Relaxed structures from a DFT study of CH2 adsorbed on amorphous SiO2 with 4.1 OH per nm²

They can include metastable forms and reference structures, such as a clean host or a free molecule. Learned potentials proposed many of the starting structures, and made any amorphous part.

A slab (CH14O60Si29), relaxed in r2SCAN+rVV10 with the first 34 atoms held:
104
Lattice="12.0481 0 0 -0.1842 12.0409 0 0 0 28" pbc="T T F"
H 6.495 8.504 5
H 1.397 2.37 5.221
H 5.891 4.253 5.189
H 11.44 11.547 5.236
O 0.269 11.591 5.618
O 0.771 2.226 5.933
O 8.161 3.645 6.092
H 10.633 4.226 6.212
Si 6.606 3.958 6.436
Si 6.571 8.685 6.449
Si 0.771 0.764 6.654
O 7.192 10.182 6.744
H 2.94 4.14 6.884
Si 9.444 3.98 7.027
O 5.941 2.668 7.147
O 7.549 7.546 7.092
O 5.076 8.57 7.086
O 2.237 0.405 7.21
O 6.488 5.182 7.481
O 9.145 0.083 7.704
O 11.695 0.874 7.784
O 9.067 5.368 7.81
O 3.884 10.753 7.875
O 9.703 2.679 7.951
Si 7.654 6.183 7.968
Si 7.948 10.878 8
Si 3.326 0.06 8.346
Si 10.2 1.178 8.301
Si 4.285 9.267 8.312
O 8.806 9.659 8.647
O 2.967 8.441 8.835
O 6.863 11.426 9.101
O 5.329 9.28 9.562
O 2.308 11.819 9.685
Si 3 4.296 8.326
O 3.01 5.893 8.45
O 4.475 1.164 8.662
Si 5.353 2.524 8.659
O 4.368 3.749 8.984
O 1.794 3.594 9.149
O 7.315 6.42 9.535
Si 2.849 7.018 9.565
O 6.525 2.68 9.783
O 10.334 1.083 9.899
Si 9.195 9.491 10.227
O 1.404 6.777 10.265
O 11.731 3.25 10.551
O 4.129 7.03 10.576
O 10.669 10.007 10.551
Si 1.294 3.293 10.665
O 8.989 7.971 10.722
Si 7.098 11.497 10.708
O 9.057 3.191 10.757
Si 10.455 2.332 10.937
Si 4.955 8.402 10.912
O 7.92 0.892 10.997
Si 7.619 2.467 10.951
Si 7.649 7.092 10.955
Si 2.005 0.274 11.142
O 8.165 10.372 11.108
O 1.965 1.909 11.212
O 0.337 11.772 11.354
O 6.398 7.986 11.502
O 1.698 4.558 11.638
Si 1.185 6.105 11.728
O 5.87 11.344 11.759
O 3.982 9.258 11.865
Si 11.425 10.59 11.866
O 7.934 6.035 12.152
O 11.713 6.107 12.325
O 2.758 11.609 12.269
O 10.688 1.816 12.417
O 0.234 9.299 12.37
O 7.128 2.79 12.484
O 1.96 7.153 12.707
Si 3.354 10.27 12.967
O 10.451 11.244 12.974
Si 1.168 8.434 13.369
Si 5.929 11.29 13.408
Si 10.388 0.735 13.631
O 8.704 0.808 13.663
Si 7.434 1.754 13.698
Si 8.253 6.416 13.699
Si 11.212 6.556 13.816
O 9.709 7.129 13.767
H 8.009 10.56 13.757
O 2.289 9.464 13.893
O 7.098 10.293 13.939
O 6.19 0.776 13.97
O 4.547 10.697 13.956
H 7.006 8.223 14.218
O 7.122 7.282 14.421
O 0.155 7.697 14.418
O 8.451 5.01 14.566
H 11.682 4.481 14.719
H 7.878 3.827 14.778
H 9.411 4.904 14.796
O 11.087 5.236 14.786
O 11.011 1.104 14.983
O 7.57 2.81 15.019
H 9.261 1.984 15.983
C 8.252 2.328 16.245
H 7.643 1.519 16.639
H 8.253 3.169 16.931

A slab (CH14O60Si29), relaxed in r2SCAN+rVV10 with the first 34 atoms held:
104
Lattice="12.0481 0 0 -0.1842 12.0409 0 0 0 28" pbc="T T F"
H 6.495 8.504 5
H 1.397 2.37 5.221
H 5.891 4.253 5.189
H 11.44 11.547 5.236
O 0.269 11.591 5.618
O 0.771 2.226 5.933
O 8.161 3.645 6.092
H 10.633 4.226 6.212
Si 6.606 3.958 6.436
Si 6.571 8.685 6.449
Si 0.771 0.764 6.654
O 7.192 10.182 6.744
H 2.94 4.14 6.884
Si 9.444 3.98 7.027
O 5.941 2.668 7.147
O 7.549 7.546 7.092
O 5.076 8.57 7.086
O 2.237 0.405 7.21
O 6.488 5.182 7.481
O 9.145 0.083 7.704
O 11.695 0.874 7.784
O 9.067 5.368 7.81
O 3.884 10.753 7.875
O 9.703 2.679 7.951
Si 7.654 6.183 7.968
Si 7.948 10.878 8
Si 3.326 0.06 8.346
Si 10.2 1.178 8.301
Si 4.285 9.267 8.312
O 8.806 9.659 8.647
O 2.967 8.441 8.835
O 6.863 11.426 9.101
O 5.329 9.28 9.562
O 2.308 11.819 9.685
Si 3.017 4.295 8.329
O 3.015 5.892 8.455
O 4.471 1.165 8.66
Si 5.367 2.515 8.669
O 4.386 3.747 8.987
O 1.809 3.597 9.158
O 7.322 6.419 9.536
Si 2.854 7.019 9.569
O 6.529 2.624 9.81
O 10.353 1.096 9.902
Si 9.198 9.472 10.214
O 1.41 6.781 10.275
O 11.729 3.279 10.548
O 10.686 9.991 10.495
O 4.136 7.027 10.575
Si 1.297 3.309 10.67
O 9.001 7.959 10.715
Si 7.108 11.49 10.705
O 9.043 3.182 10.775
Si 10.452 2.365 10.913
Si 4.961 8.4 10.91
O 7.966 0.862 11.032
Si 7.61 2.435 11.01
Si 7.655 7.082 10.966
Si 2.011 0.279 11.142
O 8.182 10.362 11.103
O 1.946 1.913 11.218
O 0.336 11.778 11.372
O 6.407 7.998 11.49
O 1.688 4.568 11.652
Si 1.18 6.12 11.741
O 5.866 11.321 11.726
O 3.963 9.254 11.846
Si 11.428 10.568 11.808
O 7.94 6.052 12.172
O 11.714 6.142 12.344
O 2.765 11.621 12.268
O 10.728 1.832 12.405
O 0.229 9.307 12.36
O 7.136 2.756 12.523
O 1.966 7.168 12.715
O 10.367 11.212 12.876
Si 3.371 10.275 12.956
Si 1.175 8.45 13.366
Si 5.954 11.277 13.379
Si 10.308 0.694 13.465
H 8.018 10.419 13.501
Si 8.235 6.463 13.731
O 8.748 0.924 13.803
Si 11.195 6.604 13.833
O 9.704 7.185 13.76
Si 7.391 1.846 13.874
O 2.282 9.498 13.882
O 7.136 10.262 13.859
O 4.575 10.671 13.936
O 6.228 0.728 13.951
H 7.03 8.345 14.133
O 7.11 7.407 14.367
O 0.152 7.754 14.422
O 8.342 5.113 14.634
O 11.25 0.912 14.755
O 11.112 5.313 14.829
H 11.835 4.686 14.887
H 9.249 4.928 14.928
H 7.545 3.695 15.068
O 7.331 2.749 15.185
H 11.169 11.059 15.624
C 11.198 0.065 15.902
H 10.236 0.163 16.412
H 11.994 0.372 16.578

A slab (CH14O60Si29), relaxed in r2SCAN+rVV10 with the first 34 atoms held:
104
Lattice="12.0481 0 0 -0.1842 12.0409 0 0 0 28" pbc="T T F"
H 6.495 8.504 5
H 1.397 2.37 5.221
H 5.891 4.253 5.189
H 11.44 11.547 5.236
O 0.269 11.591 5.618
O 0.771 2.226 5.933
O 8.161 3.645 6.092
H 10.633 4.226 6.212
Si 6.606 3.958 6.436
Si 6.571 8.685 6.449
Si 0.771 0.764 6.654
O 7.192 10.182 6.744
H 2.94 4.14 6.884
Si 9.444 3.98 7.027
O 5.941 2.668 7.147
O 7.549 7.546 7.092
O 5.076 8.57 7.086
O 2.237 0.405 7.21
O 6.488 5.182 7.481
O 9.145 0.083 7.704
O 11.695 0.874 7.784
O 9.067 5.368 7.81
O 3.884 10.753 7.875
O 9.703 2.679 7.951
Si 7.654 6.183 7.968
Si 7.948 10.878 8
Si 3.326 0.06 8.346
Si 10.2 1.178 8.301
Si 4.285 9.267 8.312
O 8.806 9.659 8.647
O 2.967 8.441 8.835
O 6.863 11.426 9.101
O 5.329 9.28 9.562
O 2.308 11.819 9.685
Si 3.015 4.297 8.33
O 3.016 5.894 8.455
O 4.471 1.164 8.659
Si 5.366 2.515 8.668
O 4.383 3.746 8.987
O 1.805 3.607 9.162
O 7.317 6.432 9.528
Si 2.853 7.019 9.569
O 6.529 2.621 9.806
O 10.345 1.096 9.903
Si 9.195 9.471 10.216
O 1.408 6.789 10.274
O 11.724 3.277 10.545
O 10.675 10.009 10.497
O 4.136 7.026 10.576
Si 1.291 3.316 10.673
O 9.002 7.959 10.726
Si 7.102 11.491 10.705
O 9.035 3.178 10.783
Si 10.447 2.364 10.917
Si 4.964 8.398 10.909
O 7.956 0.861 11.044
Si 7.6 2.436 11.016
Si 7.661 7.071 10.964
Si 2.012 0.288 11.141
O 8.172 10.356 11.106
O 1.953 1.923 11.216
O 0.331 11.802 11.369
O 6.407 7.979 11.495
O 1.669 4.58 11.657
Si 1.164 6.133 11.741
O 5.861 11.305 11.723
Si 11.418 10.597 11.807
O 3.969 9.248 11.851
O 7.945 5.987 12.12
O 11.696 6.176 12.337
O 0.23 9.339 12.348
O 2.769 11.622 12.263
O 10.729 1.836 12.407
O 7.1 2.764 12.518
O 1.948 7.181 12.721
O 10.351 11.239 12.872
Si 3.375 10.278 12.954
H 7.963 10.3 13.302
Si 1.162 8.476 13.358
Si 5.957 11.275 13.376
Si 10.284 0.714 13.476
Si 8.284 6.228 13.709
O 8.733 0.987 13.813
Si 11.201 6.619 13.843
O 9.672 7.103 13.79
O 6.197 0.732 13.933
Si 7.347 1.862 13.877
H 6.239 7.633 13.91
O 2.281 9.507 13.879
O 7.175 10.312 13.861
O 4.581 10.663 13.938
O 8.63 4.785 14.399
O 0.123 7.802 14.412
C 6.882 7.084 14.603
H 9.546 4.69 14.712
O 11.237 0.949 14.763
O 11.235 5.325 14.842
H 0.001 4.843 14.998
H 7.654 3.609 15.128
H 6.25 6.317 15.066
O 7.206 2.744 15.2
H 7.426 8.82 15.266
H 11.115 0.405 15.542
O 7.368 7.935 15.646

A slab (CH14O60Si29), relaxed in r2SCAN+rVV10 with the first 34 atoms held:
104
Lattice="12.0481 0 0 -0.1842 12.0409 0 0 0 28" pbc="T T F"
H 6.495 8.504 5
H 1.397 2.37 5.221
H 5.891 4.253 5.189
H 11.44 11.547 5.236
O 0.269 11.591 5.618
O 0.771 2.226 5.933
O 8.161 3.645 6.092
H 10.633 4.226 6.212
Si 6.606 3.958 6.436
Si 6.571 8.685 6.449
Si 0.771 0.764 6.654
O 7.192 10.182 6.744
H 2.94 4.14 6.884
Si 9.444 3.98 7.027
O 5.941 2.668 7.147
O 7.549 7.546 7.092
O 5.076 8.57 7.086
O 2.237 0.405 7.21
O 6.488 5.182 7.481
O 9.145 0.083 7.704
O 11.695 0.874 7.784
O 9.067 5.368 7.81
O 3.884 10.753 7.875
O 9.703 2.679 7.951
Si 7.654 6.183 7.968
Si 7.948 10.878 8
Si 3.326 0.06 8.346
Si 10.2 1.178 8.301
Si 4.285 9.267 8.312
O 8.806 9.659 8.647
O 2.967 8.441 8.835
O 6.863 11.426 9.101
O 5.329 9.28 9.562
O 2.308 11.819 9.685
Si 3.015 4.297 8.329
O 3.023 5.894 8.451
O 4.469 1.164 8.658
Si 5.364 2.513 8.664
O 4.379 3.742 8.989
O 1.8 3.615 9.161
O 7.315 6.442 9.525
Si 2.861 7.019 9.565
O 6.534 2.623 9.789
O 10.341 1.099 9.905
Si 9.197 9.477 10.216
O 1.413 6.787 10.266
O 11.719 3.281 10.547
O 10.679 10.014 10.494
O 4.14 7.024 10.576
Si 1.286 3.316 10.669
O 9.017 7.958 10.724
Si 7.1 11.476 10.716
O 9.027 3.174 10.79
Si 10.442 2.365 10.921
Si 4.972 8.396 10.912
Si 7.589 2.433 11.007
Si 7.671 7.084 10.956
Si 2.007 0.29 11.137
O 7.936 0.859 11.056
O 8.171 10.348 11.092
O 1.952 1.926 11.213
O 0.327 11.807 11.36
O 6.412 7.969 11.502
O 1.669 4.578 11.659
Si 1.166 6.132 11.728
O 5.863 11.279 11.743
O 3.964 9.24 11.849
Si 11.403 10.614 11.807
O 7.975 5.968 12.079
O 11.696 6.171 12.324
O 2.759 11.621 12.261
O 10.734 1.847 12.413
O 0.215 9.352 12.358
O 7.051 2.789 12.491
O 1.936 7.181 12.718
Si 3.372 10.278 12.944
O 10.354 11.264 12.871
Si 1.15 8.482 13.349
Si 5.961 11.282 13.402
Si 10.256 0.725 13.474
Si 8.406 5.956 13.64
O 8.719 1.068 13.812
O 6.17 0.759 13.913
Si 7.312 1.892 13.851
Si 11.249 6.568 13.853
O 9.687 6.951 13.872
O 2.28 9.499 13.876
O 4.567 10.661 13.939
H 7.174 9.492 14.008
O 7.22 10.461 13.967
O 8.891 4.458 14.083
H 9.799 4.414 14.432
O 0.118 7.796 14.411
O 6.577 7.801 14.507
H 6.162 5.747 14.586
O 11.191 0.955 14.782
O 11.387 5.256 14.826
C 6.991 6.448 14.752
H 0.169 4.777 14.874
H 5.825 8.002 15.072
O 7.129 2.785 15.179
H 7.746 3.53 15.169
H 11.119 0.329 15.503
H 7.314 6.322 15.794

A slab (CH14O60Si29), relaxed in r2SCAN+rVV10 with the first 34 atoms held:
104
Lattice="12.0481 0 0 -0.1842 12.0409 0 0 0 28" pbc="T T F"
H 6.495 8.504 5
H 1.397 2.37 5.221
H 5.891 4.253 5.189
H 11.44 11.547 5.236
O 0.269 11.591 5.618
O 0.771 2.226 5.933
O 8.161 3.645 6.092
H 10.633 4.226 6.212
Si 6.606 3.958 6.436
Si 6.571 8.685 6.449
Si 0.771 0.764 6.654
O 7.192 10.182 6.744
H 2.94 4.14 6.884
Si 9.444 3.98 7.027
O 5.941 2.668 7.147
O 7.549 7.546 7.092
O 5.076 8.57 7.086
O 2.237 0.405 7.21
O 6.488 5.182 7.481
O 9.145 0.083 7.704
O 11.695 0.874 7.784
O 9.067 5.368 7.81
O 3.884 10.753 7.875
O 9.703 2.679 7.951
Si 7.654 6.183 7.968
Si 7.948 10.878 8
Si 3.326 0.06 8.346
Si 10.2 1.178 8.301
Si 4.285 9.267 8.312
O 8.806 9.659 8.647
O 2.967 8.441 8.835
O 6.863 11.426 9.101
O 5.329 9.28 9.562
O 2.308 11.819 9.685
Si 3.004 4.292 8.329
O 3 5.889 8.454
O 4.474 1.166 8.665
Si 5.365 2.522 8.675
O 4.374 3.748 8.985
O 1.798 3.585 9.158
O 7.318 6.428 9.531
Si 2.853 7.017 9.569
O 6.513 2.663 9.837
O 10.334 1.08 9.902
Si 9.199 9.477 10.215
O 1.414 6.78 10.28
O 10.693 9.981 10.489
O 11.728 3.24 10.571
O 4.141 7.022 10.567
Si 1.295 3.292 10.672
O 8.996 7.968 10.717
Si 7.102 11.489 10.705
O 9.047 3.172 10.8
Si 10.445 2.331 10.931
Si 4.959 8.398 10.908
O 7.922 0.877 11.024
Si 7.601 2.453 11.03
Si 7.652 7.089 10.962
Si 2.012 0.271 11.141
O 8.201 10.388 11.106
O 1.959 1.905 11.226
O 0.335 11.772 11.342
O 6.408 8.011 11.485
O 1.681 4.553 11.65
Si 1.17 6.104 11.737
O 5.859 11.3 11.726
O 3.953 9.242 11.847
Si 11.473 10.531 11.789
O 7.925 6.047 12.153
O 11.695 6.137 12.309
O 0.297 9.27 12.291
O 2.746 11.599 12.276
O 10.71 1.767 12.415
O 7.177 2.758 12.577
O 1.966 7.119 12.736
O 10.47 11.153 12.918
Si 3.345 10.248 12.96
Si 1.17 8.411 13.361
Si 5.917 11.269 13.376
Si 10.308 0.61 13.473
H 7.995 10.485 13.622
O 8.71 0.752 13.682
Si 8.182 6.45 13.728
Si 11.168 6.564 13.811
O 9.673 7.127 13.765
O 6.173 0.74 13.929
Si 7.432 1.755 13.855
O 2.273 9.458 13.893
O 7.096 10.274 13.896
O 4.544 10.664 13.94
H 7.042 8.389 14.093
O 7.081 7.449 14.324
O 0.108 7.74 14.389
O 8.122 5.129 14.639
H 8.91 4.578 14.735
H 11.884 4.637 14.732
O 11.146 5.249 14.773
O 11.075 0.827 14.876
H 10.615 1.466 15.438
C 7.642 2.515 15.544
O 9.048 2.828 15.735
H 7.029 3.403 15.696
H 7.336 1.744 16.262
H 9.126 3.332 16.552

A slab (CH14O60Si29), relaxed in r2SCAN+rVV10 with the first 34 atoms held:
104
Lattice="12.0481 0 0 -0.1842 12.0409 0 0 0 28" pbc="T T F"
H 6.495 8.504 5
H 1.397 2.37 5.221
H 5.891 4.253 5.189
H 11.44 11.547 5.236
O 0.269 11.591 5.618
O 0.771 2.226 5.933
O 8.161 3.645 6.092
H 10.633 4.226 6.212
Si 6.606 3.958 6.436
Si 6.571 8.685 6.449
Si 0.771 0.764 6.654
O 7.192 10.182 6.744
H 2.94 4.14 6.884
Si 9.444 3.98 7.027
O 5.941 2.668 7.147
O 7.549 7.546 7.092
O 5.076 8.57 7.086
O 2.237 0.405 7.21
O 6.488 5.182 7.481
O 9.145 0.083 7.704
O 11.695 0.874 7.784
O 9.067 5.368 7.81
O 3.884 10.753 7.875
O 9.703 2.679 7.951
Si 7.654 6.183 7.968
Si 7.948 10.878 8
Si 3.326 0.06 8.346
Si 10.2 1.178 8.301
Si 4.285 9.267 8.312
O 8.806 9.659 8.647
O 2.967 8.441 8.835
O 6.863 11.426 9.101
O 5.329 9.28 9.562
O 2.308 11.819 9.685
Si 3.011 4.295 8.332
O 3.002 5.891 8.466
O 4.471 1.165 8.661
Si 5.366 2.516 8.669
O 4.383 3.748 8.986
O 1.805 3.594 9.162
O 7.318 6.419 9.535
Si 2.85 7.022 9.578
O 6.529 2.628 9.809
O 10.353 1.092 9.902
Si 9.202 9.47 10.212
O 1.411 6.792 10.298
O 10.696 9.978 10.484
O 11.729 3.273 10.562
O 4.136 7.03 10.579
Si 1.296 3.31 10.676
O 9 7.957 10.712
Si 7.114 11.489 10.705
O 9.047 3.178 10.779
Si 10.453 2.354 10.922
Si 4.962 8.404 10.911
O 7.965 0.864 11.032
Si 7.611 2.436 11.009
Si 7.653 7.084 10.963
Si 2.015 0.283 11.142
O 8.192 10.365 11.1
O 1.95 1.915 11.222
O 0.341 11.777 11.368
O 6.408 8.001 11.491
O 1.688 4.571 11.656
O 5.876 11.319 11.732
Si 1.183 6.121 11.761
O 3.967 9.261 11.847
Si 11.443 10.556 11.794
O 7.933 6.048 12.167
O 0.258 9.3 12.334
O 2.776 11.631 12.267
O 10.723 1.804 12.408
O 11.717 6.152 12.368
O 7.135 2.759 12.522
O 1.974 7.163 12.741
O 10.375 11.186 12.86
Si 3.382 10.286 12.955
Si 1.193 8.465 13.366
Si 5.966 11.279 13.384
Si 10.308 0.649 13.463
H 8.034 10.425 13.545
Si 8.246 6.467 13.717
O 9.706 7.203 13.722
O 8.755 0.928 13.803
Si 11.204 6.65 13.845
Si 7.4 1.848 13.87
O 2.295 9.51 13.885
O 7.141 10.26 13.87
O 4.585 10.677 13.939
O 6.237 0.732 13.955
H 7.036 8.338 14.142
O 7.122 7.4 14.371
O 0.158 7.798 14.432
O 8.387 5.114 14.615
O 11.228 0.732 14.782
O 11.165 5.387 14.888
H 7.577 3.701 15.05
H 9.276 4.983 14.98
H 11.579 2.751 15.125
O 7.357 2.758 15.18
H 11.872 5.318 15.534
C 11.205 1.865 15.647
H 10.191 2.06 16.008
H 11.851 1.647 16.495

A slab (CH14O60Si29, net moment 2 μB), relaxed in r2SCAN+rVV10 with the first 34 atoms held:
104
Lattice="12.0481 0 0 -0.1842 12.0409 0 0 0 28" pbc="T T F"
H 6.495 8.504 5
H 1.397 2.37 5.221
H 5.891 4.253 5.189
H 11.44 11.547 5.236
O 0.269 11.591 5.618
O 0.771 2.226 5.933
O 8.161 3.645 6.092
H 10.633 4.226 6.212
Si 6.606 3.958 6.436
Si 6.571 8.685 6.449
Si 0.771 0.764 6.654
O 7.192 10.182 6.744
H 2.94 4.14 6.884
Si 9.444 3.98 7.027
O 5.941 2.668 7.147
O 7.549 7.546 7.092
O 5.076 8.57 7.086
O 2.237 0.405 7.21
O 6.488 5.182 7.481
O 9.145 0.083 7.704
O 11.695 0.874 7.784
O 9.067 5.368 7.81
O 3.884 10.753 7.875
O 9.703 2.679 7.951
Si 7.654 6.183 7.968
Si 7.948 10.878 8
Si 3.326 0.06 8.346
Si 10.2 1.178 8.301
Si 4.285 9.267 8.312
O 8.806 9.659 8.647
O 2.967 8.441 8.835
O 6.863 11.426 9.101
O 5.329 9.28 9.562
O 2.308 11.819 9.685
Si 3.018 4.296 8.329
O 3.021 5.893 8.451
O 4.472 1.164 8.66
Si 5.367 2.514 8.669
O 4.386 3.747 8.988
O 1.809 3.599 9.157
O 7.323 6.419 9.537
Si 2.853 7.017 9.566
O 6.53 2.623 9.81
O 10.354 1.096 9.902
Si 9.198 9.475 10.215
O 1.406 6.774 10.265
O 11.73 3.281 10.547
O 10.684 10 10.499
O 4.134 7.027 10.575
Si 1.298 3.312 10.669
O 9.002 7.962 10.715
Si 7.108 11.491 10.704
O 9.043 3.182 10.776
Si 10.453 2.366 10.912
Si 4.959 8.4 10.91
O 7.967 0.862 11.033
Si 7.61 2.434 11.01
Si 7.657 7.084 10.965
Si 2.016 0.281 11.143
O 8.18 10.362 11.103
O 1.946 1.915 11.215
O 0.344 11.774 11.384
O 6.406 7.996 11.49
O 1.691 4.57 11.65
Si 1.18 6.121 11.737
O 5.867 11.322 11.727
O 3.965 9.256 11.846
Si 11.428 10.569 11.815
O 7.945 6.054 12.171
O 11.718 6.139 12.349
O 2.782 11.631 12.265
O 10.728 1.831 12.403
O 0.214 9.3 12.368
O 7.134 2.756 12.523
O 1.967 7.181 12.695
O 10.369 11.219 12.884
Si 3.374 10.28 12.954
Si 1.179 8.451 13.366
Si 5.957 11.275 13.379
Si 10.308 0.699 13.469
H 8.019 10.415 13.482
Si 8.245 6.463 13.728
O 8.75 0.931 13.806
Si 11.205 6.603 13.839
O 9.712 7.184 13.761
Si 7.389 1.848 13.875
O 2.271 9.518 13.874
O 7.142 10.26 13.854
O 4.58 10.667 13.939
O 6.232 0.725 13.953
H 7.048 8.352 14.126
O 7.117 7.412 14.36
O 0.166 7.747 14.428
O 8.343 5.116 14.635
O 11.263 0.955 14.751
O 11.112 5.316 14.838
H 9.247 4.928 14.936
H 11.861 4.727 14.958
H 7.537 3.697 15.069
H 4.808 6.932 15.075
O 7.323 2.752 15.185
C 3.795 6.99 15.444
H 11.18 0.387 15.518
H 3.313 7.533 16.243

A slab (CH14O60Si29), relaxed in r2SCAN+rVV10 with the first 34 atoms held:
104
Lattice="12.0481 0 0 -0.1842 12.0409 0 0 0 28" pbc="T T F"
H 6.495 8.504 5
H 1.397 2.37 5.221
H 5.891 4.253 5.189
H 11.44 11.547 5.236
O 0.269 11.591 5.618
O 0.771 2.226 5.933
O 8.161 3.645 6.092
H 10.633 4.226 6.212
Si 6.606 3.958 6.436
Si 6.571 8.685 6.449
Si 0.771 0.764 6.654
O 7.192 10.182 6.744
H 2.94 4.14 6.884
Si 9.444 3.98 7.027
O 5.941 2.668 7.147
O 7.549 7.546 7.092
O 5.076 8.57 7.086
O 2.237 0.405 7.21
O 6.488 5.182 7.481
O 9.145 0.083 7.704
O 11.695 0.874 7.784
O 9.067 5.368 7.81
O 3.884 10.753 7.875
O 9.703 2.679 7.951
Si 7.654 6.183 7.968
Si 7.948 10.878 8
Si 3.326 0.06 8.346
Si 10.2 1.178 8.301
Si 4.285 9.267 8.312
O 8.806 9.659 8.647
O 2.967 8.441 8.835
O 6.863 11.426 9.101
O 5.329 9.28 9.562
O 2.308 11.819 9.685
Si 3.016 4.294 8.329
O 3.012 5.89 8.458
O 4.471 1.165 8.66
Si 5.367 2.515 8.67
O 4.386 3.747 8.988
O 1.808 3.59 9.154
O 7.32 6.419 9.535
Si 2.853 7.019 9.57
O 6.53 2.624 9.81
O 10.354 1.096 9.902
Si 9.196 9.471 10.215
O 1.409 6.785 10.277
O 10.683 9.991 10.498
O 11.73 3.278 10.552
O 4.136 7.027 10.575
Si 1.298 3.308 10.667
O 9 7.958 10.713
Si 7.108 11.491 10.705
O 9.044 3.18 10.779
Si 10.453 2.363 10.915
Si 4.961 8.4 10.91
O 7.969 0.862 11.03
Si 7.61 2.434 11.01
Si 7.654 7.081 10.965
Si 2.01 0.279 11.142
O 8.18 10.361 11.104
O 1.946 1.913 11.219
O 0.334 11.778 11.371
O 6.407 7.998 11.49
O 1.692 4.569 11.644
Si 1.179 6.119 11.742
O 5.866 11.326 11.727
O 3.966 9.255 11.848
Si 11.43 10.566 11.809
O 7.937 6.047 12.168
O 11.712 6.145 12.339
O 2.763 11.619 12.269
O 10.731 1.828 12.406
O 0.234 9.306 12.358
O 7.133 2.753 12.522
O 1.968 7.164 12.717
O 10.372 11.211 12.881
Si 3.37 10.274 12.957
Si 1.176 8.446 13.366
Si 5.953 11.277 13.38
Si 10.308 0.69 13.467
H 8.007 10.394 13.471
Si 8.235 6.457 13.728
O 9.695 7.199 13.745
O 8.75 0.925 13.799
Si 11.184 6.61 13.826
Si 7.391 1.847 13.875
O 2.283 9.494 13.883
O 7.133 10.257 13.854
O 4.573 10.675 13.938
O 6.231 0.727 13.957
H 0.277 3.8 14.058
H 7.015 8.323 14.138
O 7.102 7.387 14.37
O 0.15 7.751 14.419
O 8.37 5.107 14.625
O 11.259 0.938 14.754
O 11.109 5.315 14.808
H 9.291 4.94 14.899
C 0.145 4.387 14.968
H 7.572 3.695 15.067
O 7.335 2.754 15.184
H 1.069 4.917 15.209
H 11.209 0.33 15.493
H 11.937 3.717 15.785
